Relaxed structures: P4/mmm CoPt(001) on Pm-3m YPd3(100)

5 cells of CoPt(001) on 2 of YPd3(100), with [2-10] along [011]; the film is strained by −3.4% and −3.4% in the plane and +3.7% along its normal. The learned potential PET-MAD placed the film on the substrate, for up to three pairs of terminations. DFT then relaxed up to 6 Å on each side of the interface, with the rest of the substrate held and the rest of the film rigid, and the same atoms of each slab alone.

The interface (20 Co, 18 Pd, 20 Pt and 6 Y atoms), relaxed in r2SCAN+rVV10:
64
Lattice="4.083 4.083 0 -4.083 4.083 0 0 0 40.32" pbc="T T F"
Y 0 0.004 7.33
Y 0 4.087 7.33
Pd 2.039 2.042 7.571
Pd 2.039 6.125 7.571
Pd -0.001 2.042 9.416
Pd -2.043 4.084 9.417
Pd 2.04 4.084 9.417
Pd -0.001 6.125 9.416
Pd -2.043 2.043 11.479
Pd 2.04 2.043 11.479
Y -0.003 4.083 11.486
Y 4.08 4.083 11.486
Pd -0.005 2.021 13.5
Pd -2.066 4.087 13.5
Pd 2.06 4.082 13.5
Pd 0 6.147 13.5
Pd 2.037 2.042 15.364
Pd 2.038 6.126 15.363
Y -0.004 4.084 15.496
Y 4.078 4.084 15.752
Pd 0.672 2.225 17.691
Pd -1.867 3.407 17.691
Pd 1.854 4.764 17.692
Pd -0.685 5.945 17.692
Co -0.007 4.085 19.504
Co -0.843 1.645 19.578
Co 2.433 3.249 19.578
Co -2.447 4.921 19.578
Co 0.83 6.526 19.578
Pt 0.802 2.45 21.481
Pt -1.642 3.276 21.481
Pt 4.076 4.085 21.466
Pt 1.628 4.894 21.481
Pt -0.815 5.72 21.481
Co -0.832 1.634 23.398
Co 2.444 3.26 23.397
Co -0.007 4.085 23.392
Co -2.458 4.91 23.398
Co 0.818 6.536 23.398
Pt 0.81 2.452 25.311
Pt -1.64 3.268 25.311
Pt 4.076 4.085 25.311
Pt 1.626 4.902 25.311
Pt -0.824 5.718 25.311
Co -0.824 1.635 27.235
Co 2.443 3.268 27.235
Co -0.007 4.085 27.235
Co -2.457 4.902 27.235
Co 0.81 6.535 27.235
Pt 0.81 2.452 29.159
Pt -1.64 3.268 29.159
Pt 4.076 4.085 29.159
Pt 1.626 4.902 29.159
Pt -0.824 5.718 29.159
Co -0.824 1.635 31.083
Co 2.443 3.268 31.083
Co -0.007 4.085 31.083
Co -2.457 4.902 31.083
Co 0.81 6.535 31.083
Pt 0.81 2.452 33.007
Pt -1.64 3.268 33.007
Pt 4.076 4.085 33.007
Pt 1.626 4.902 33.007
Pt -0.824 5.718 33.007

The strained slab of P4/mmm CoPt(001) alone (20 Co and 20 Pt atoms), relaxed in r2SCAN+rVV10:
40
Lattice="4.083 4.083 0 -4.083 4.083 0 0 0 26.88" pbc="T T F"
Co -0.824 1.635 6.752
Co 2.443 3.268 6.752
Co -0.007 4.085 6.752
Co -2.457 4.902 6.752
Co 0.81 6.535 6.752
Pt 0.81 2.452 8.643
Pt -1.64 3.268 8.643
Pt 4.076 4.085 8.643
Pt 1.626 4.902 8.643
Pt -0.823 5.718 8.643
Co -0.824 1.635 10.558
Co 2.443 3.268 10.558
Co -0.007 4.085 10.558
Co -2.457 4.902 10.558
Co 0.81 6.535 10.558
Pt 0.81 2.452 12.478
Pt -1.64 3.268 12.478
Pt 4.076 4.085 12.478
Pt 1.626 4.902 12.478
Pt -0.823 5.718 12.478
Co -0.824 1.635 14.402
Co 2.443 3.268 14.402
Co -0.007 4.085 14.402
Co -2.457 4.902 14.402
Co 0.81 6.535 14.402
Pt 0.81 2.452 16.326
Pt -1.64 3.268 16.326
Pt 4.076 4.085 16.326
Pt 1.626 4.902 16.326
Pt -0.823 5.718 16.326
Co -0.824 1.635 18.25
Co 2.443 3.268 18.25
Co -0.007 4.085 18.25
Co -2.457 4.902 18.25
Co 0.81 6.535 18.25
Pt 0.81 2.452 20.174
Pt -1.64 3.268 20.174
Pt 4.076 4.085 20.174
Pt 1.626 4.902 20.174
Pt -0.823 5.718 20.174

The interface (20 Co, 18 Pd, 20 Pt and 6 Y atoms), relaxed in r2SCAN+rVV10:
64
Lattice="4.083 4.083 0 -4.083 4.083 0 0 0 40.32" pbc="T T F"
Pd -0.002 2.044 7.266
Pd -2.043 4.086 7.266
Pd 2.039 4.086 7.266
Pd -0.002 6.127 7.266
Y 0.001 0.003 9.209
Pd -2.042 2.045 9.244
Pd 2.041 2.045 9.244
Y 0.001 4.086 9.209
Pd 0 2.043 11.277
Pd -2.042 4.083 11.276
Pd 2.04 4.083 11.276
Pd 0 6.126 11.277
Pd -2.038 2.044 13.294
Pd 2.038 2.041 13.295
Y -0.002 4.106 13.257
Y 0.001 8.145 13.257
Pd 0.001 2.043 15.249
Pd -2.042 4.082 15.346
Pd 2.042 4.086 15.326
Pd 0.002 6.126 15.321
Y -0.008 0.217 17.277
Y 0.006 3.87 17.276
Pd -1.775 6.165 17.448
Pd 1.771 6.087 17.463
Co 1.185 1.602 19.641
Co -1.149 2.494 19.644
Co 2.058 4.089 19.556
Co -0.43 4.991 19.696
Co 0.474 7.279 19.698
Pt -0.387 0.816 21.522
Pt 0.427 3.282 21.522
Pt -2.021 4.091 21.561
Pt 1.254 5.717 21.601
Pt -1.213 6.548 21.598
Co 1.233 1.644 23.479
Co -1.191 2.455 23.479
Co 2.062 4.091 23.481
Co -0.381 4.898 23.484
Co 0.422 7.367 23.484
Pt -0.388 0.825 25.397
Pt 0.429 3.274 25.397
Pt -2.021 4.091 25.397
Pt 1.246 5.724 25.397
Pt -1.204 6.541 25.397
Co 1.246 1.641 27.321
Co -1.204 2.458 27.321
Co 2.062 4.091 27.321
Co -0.388 4.907 27.321
Co 0.429 7.357 27.321
Pt -0.388 0.825 29.245
Pt 0.429 3.274 29.245
Pt -2.021 4.091 29.245
Pt 1.246 5.724 29.245
Pt -1.204 6.541 29.245
Co 1.246 1.641 31.169
Co -1.204 2.458 31.169
Co 2.062 4.091 31.169
Co -0.388 4.907 31.169
Co 0.429 7.357 31.169
Pt -0.388 0.825 33.093
Pt 0.429 3.274 33.093
Pt -2.021 4.091 33.093
Pt 1.246 5.724 33.093
Pt -1.204 6.541 33.093

The interface (20 Co, 18 Pd, 20 Pt and 6 Y atoms), relaxed in r2SCAN+rVV10:
64
Lattice="4.083 4.083 0 -4.083 4.083 0 0 0 40.32" pbc="T T F"
Pd -0.002 2.044 7.155
Pd -2.043 4.086 7.155
Pd 2.039 4.086 7.155
Pd -0.002 6.127 7.155
Y 0.001 0.003 9.099
Pd -2.042 2.045 9.134
Pd 2.041 2.045 9.134
Y 0.001 4.086 9.099
Pd 0 2.043 11.166
Pd -2.042 4.083 11.166
Pd 2.04 4.083 11.166
Pd 0 6.126 11.166
Pd -2.045 2.045 13.198
Pd 2.035 2.046 13.197
Y -0.006 4.09 13.183
Y 4.08 4.085 13.181
Pd -0.011 2.048 15.235
Pd -2.054 4.093 15.238
Pd 2.034 4.091 15.233
Pd -0.011 6.136 15.235
Pd -2.033 6.129 17.199
Pd 1.998 6.148 17.195
Y -0.035 0.044 17.312
Y -0.002 4.072 17.295
Pt -0.902 1.746 19.636
Pt 2.304 3.368 19.608
Pt -2.522 4.962 19.642
Pt 0.692 6.57 19.614
Pt -0.113 4.163 20.021
Co 3.973 4.159 21.52
Co 0.739 2.431 21.59
Co -1.851 3.307 21.588
Co 1.627 5.005 21.59
Co -0.958 5.909 21.587
Pt -0.114 4.164 23.449
Pt -0.922 1.718 23.519
Pt 2.332 3.354 23.522
Pt -2.559 4.973 23.517
Pt 0.696 6.609 23.518
Co 0.703 2.531 25.415
Co -1.747 3.347 25.415
Co 3.97 4.164 25.415
Co 1.52 4.981 25.415
Co -0.93 5.797 25.415
Pt -0.93 1.714 27.34
Pt 2.336 3.347 27.34
Pt -0.113 4.164 27.34
Pt -2.563 4.981 27.34
Pt 0.703 6.614 27.34
Co 0.703 2.531 29.263
Co -1.747 3.347 29.263
Co 3.97 4.164 29.263
Co 1.52 4.981 29.263
Co -0.93 5.797 29.263
Pt -0.93 1.714 31.188
Pt 2.336 3.347 31.188
Pt -0.113 4.164 31.188
Pt -2.563 4.981 31.188
Pt 0.703 6.614 31.188
Co 0.703 2.531 33.112
Co -1.747 3.347 33.112
Co 3.97 4.164 33.112
Co 1.52 4.981 33.112
Co -0.93 5.797 33.112

The strained slab of P4/mmm CoPt(001) alone (20 Co and 20 Pt atoms), relaxed in r2SCAN+rVV10:
40
Lattice="4.083 4.083 0 -4.083 4.083 0 0 0 26.88" pbc="T T F"
Pt -0.938 1.719 6.768
Pt 2.328 3.352 6.768
Pt -0.121 4.169 6.768
Pt -2.571 4.985 6.768
Pt 0.695 6.619 6.768
Co 0.695 2.537 8.621
Co -1.754 3.351 8.621
Co 3.961 4.169 8.62
Co 1.512 4.985 8.621
Co -0.938 5.802 8.62
Pt -0.938 1.719 10.566
Pt 2.328 3.352 10.565
Pt -0.122 4.169 10.566
Pt -2.571 4.985 10.564
Pt 0.695 6.619 10.565
Co 0.695 2.535 12.478
Co -1.755 3.352 12.478
Co 3.961 4.169 12.478
Co 1.511 4.985 12.478
Co -0.938 5.802 12.478
Pt -0.938 1.719 14.402
Pt 2.328 3.352 14.402
Pt -0.122 4.169 14.402
Pt -2.571 4.985 14.402
Pt 0.695 6.619 14.402
Co 0.695 2.535 16.326
Co -1.755 3.352 16.326
Co 3.961 4.169 16.326
Co 1.511 4.985 16.326
Co -0.938 5.802 16.326
Pt -0.938 1.719 18.25
Pt 2.328 3.352 18.25
Pt -0.122 4.169 18.25
Pt -2.571 4.985 18.25
Pt 0.695 6.619 18.25
Co 0.695 2.535 20.174
Co -1.755 3.352 20.174
Co 3.961 4.169 20.174
Co 1.511 4.985 20.174
Co -0.938 5.802 20.174
